Relaxed crystal structures

Ti4Cd2C3 (P-3m1), relaxed in r2SCAN:
{"group": "P-3m1", "cell": {"a": 3.093, "c": 14.594}, "sites": [["C", "1a", 0, 0, 0], ["Ti", "2d", "1/3", "2/3", 0.0817], ["C", "2d", "2/3", "1/3", 0.1746], ["Ti", "2c", 0, 0, 0.2452], ["Cd", "2d", "1/3", "2/3", 0.4124]]}

Ti4Hg4C3 (P-3m1), no spin, relaxed in r2SCAN:
{"group": "P-3m1", "cell": {"a": 3.142, "c": 19.478}, "sites": [["C", "1a", 0, 0, 0], ["Ti", "2d", "1/3", "2/3", 0.0604], ["C", "2d", "2/3", "1/3", 0.1304], ["Ti", "2c", 0, 0, 0.1814], ["Hg", "2d", "1/3", "2/3", 0.3005], ["Hg", "2d", "2/3", "1/3", 0.4323]]}

KBC7 (P6/mmm), relaxed in r2SCAN:
{"group": "P6/mmm", "cell": {"a": 5.058, "c": 10.716}, "sites": [["K", "2e", 0, 0, 0.2382], ["B", "2c", "1/3", "2/3", 0], ["C", "6l", 0.1612, 0.3224, 0], ["C", "2d", "1/3", "2/3", 0.5], ["C", "6m", 0.1669, 0.3338, 0.5]]}

KBC7 (Pmmm), relaxed in r2SCAN:
{"group": "Pmmm", "cell": {"a": 5.048, "b": 8.743, "c": 5.357}, "sites": [["K", "1c", 0, 0, 0.5], ["K", "1h", 0.5, 0.5, 0.5], ["B", "2m", 0, 0.1676, 0], ["C", "2m", 0, 0.3396, 0], ["C", "2o", 0.5, 0.1667, 0], ["C", "2o", 0.5, 0.3334, 0], ["C", "4y", 0.2599, 0.0822, 0], ["C", "4y", 0.2512, 0.4179, 0]]}

CsLiB2C14 (Amm2), relaxed in PBEsol:
{"group": "Amm2", "cell": {"a": 9.766, "b": 5.042, "c": 8.746}, "sites": [["Li", "2a", 0, 0, 0.0012], ["Cs", "2b", 0.5, 0, -0.04], ["B", "4c", 0.1992, 0, 0.1674], ["C", "4c", 0.1983, 0, 0.3377], ["C", "4c", 0.1962, 0, 0.6651], ["C", "4c", 0.1958, 0, 0.8329], ["C", "8f", 0.197, 0.2564, 0.0814], ["C", "8f", 0.1967, 0.2532, 0.9173]]}

CsLiB2C14 (Amm2), relaxed in r2SCAN:
{"group": "Amm2", "cell": {"a": 9.88, "b": 5.038, "c": 8.74}, "sites": [["Li", "2a", 0, 0, -0.0018], ["Cs", "2b", 0.5, 0, -0.0575], ["B", "4c", 0.1975, 0, 0.1674], ["C", "4c", 0.1964, 0, 0.3376], ["C", "4c", 0.1941, 0, 0.665], ["C", "4c", 0.1932, 0, 0.8329], ["C", "8f", 0.1951, 0.2562, 0.0815], ["C", "8f", 0.1945, 0.2534, 0.9174]]}

CsLiB2C14 (P-6m2), relaxed in r2SCAN:
{"group": "P-6m2", "cell": {"a": 5.044, "c": 9.878}, "sites": [["Li", "1a", 0, 0, 0], ["Cs", "1b", 0, 0, 0.5], ["B", "2h", "1/3", "2/3", 0.1946], ["C", "2i", "2/3", "1/3", 0.1964], ["C", "6n", 0.1628, 0.8372, 0.1955], ["C", "6n", 0.8346, 0.1654, 0.1957]]}

CsLiB2C14 (Pmmm), relaxed in r2SCAN:
{"group": "Pmmm", "cell": {"a": 5.046, "b": 8.733, "c": 9.861}, "sites": [["Li", "1a", 0, 0, 0], ["Li", "1f", 0.5, 0.5, 0], ["Cs", "1c", 0, 0, 0.5], ["Cs", "1h", 0.5, 0.5, 0.5], ["B", "4u", 0, 0.1679, 0.1952], ["C", "4u", 0, 0.3396, 0.1967], ["C", "4v", 0.5, 0.1669, 0.1929], ["C", "4v", 0.5, 0.333, 0.1939], ["C", "8A", 0.26, 0.0821, 0.1932], ["C", "8A", 0.2509, 0.4179, 0.1952]]}

CsBC7 (Pmmm), relaxed in r2SCAN:
{"group": "Pmmm", "cell": {"a": 5.052, "b": 8.738, "c": 6.036}, "sites": [["Cs", "1c", 0, 0, 0.5], ["Cs", "1h", 0.5, 0.5, 0.5], ["B", "2m", 0, 0.1673, 0], ["C", "2m", 0, 0.3395, 0], ["C", "2o", 0.5, 0.1669, 0], ["C", "2o", 0.5, 0.3335, 0], ["C", "4y", 0.26, 0.082, 0], ["C", "4y", 0.2515, 0.418, 0]]}

CsLiB2C14 (Pmmm), relaxed in LDA:
{"group": "Pmmm", "cell": {"a": 5.018, "b": 8.685, "c": 9.517}, "sites": [["Li", "1a", 0, 0, 0], ["Li", "1f", 0.5, 0.5, 0], ["Cs", "1c", 0, 0, 0.5], ["Cs", "1h", 0.5, 0.5, 0.5], ["B", "4u", 0, 0.168, 0.1954], ["C", "4u", 0, 0.3398, 0.197], ["C", "4v", 0.5, 0.1672, 0.1929], ["C", "4v", 0.5, 0.3331, 0.1941], ["C", "8A", 0.2601, 0.082, 0.1931], ["C", "8A", 0.251, 0.4178, 0.1955]]}

CsLiB2C14 (Pmm2), relaxed in r2SCAN:
{"group": "Pmm2", "cell": {"a": 5.039, "b": 9.878, "c": 4.37}, "sites": [["Li", "1a", 0, 0, 0.0147], ["Cs", "1b", 0, 0.5, 0.9594], ["B", "2g", 0, 0.1953, 0.3669], ["C", "2g", 0, 0.1943, 0.7109], ["C", "2h", 0.5, 0.1953, 0.3612], ["C", "2h", 0.5, 0.1956, 0.6928], ["C", "4i", 0.2541, 0.1947, 0.8659], ["C", "4i", 0.2583, 0.1951, 0.1941]]}

CsLiB2C14 (P2/m), relaxed in r2SCAN:
{"group": "P2/m", "cell": {"a": 4.37, "b": 5.04, "c": 9.858, "beta": 91.76}, "sites": [["Li", "1a", 0, 0, 0], ["Cs", "1c", 0, 0, 0.5], ["B", "2m", 0.3711, 0, 0.1942], ["C", "2m", 0.715, 0, 0.1939], ["C", "2n", 0.3654, 0.5, 0.1943], ["C", "2n", 0.6969, 0.5, 0.1949], ["C", "4o", 0.8701, 0.2542, 0.1941], ["C", "4o", 0.1982, 0.2583, 0.194]]}

CsLiB2C14 (Pmma), relaxed in r2SCAN:
{"group": "Pmma", "cell": {"a": 10.081, "b": 9.871, "c": 4.369}, "sites": [["Li", "2e", 0.25, 0, 0.9854], ["Cs", "2f", 0.25, 0.5, 0.9119], ["B", "4k", 0.25, 0.1951, 0.3384], ["C", "4k", 0.25, 0.1934, 0.6826], ["C", "8l", -0.0018, 0.1948, 0.3345], ["C", "8l", 0.124, 0.1939, 0.8375], ["C", "8l", 0.1197, 0.1947, 0.1658]]}
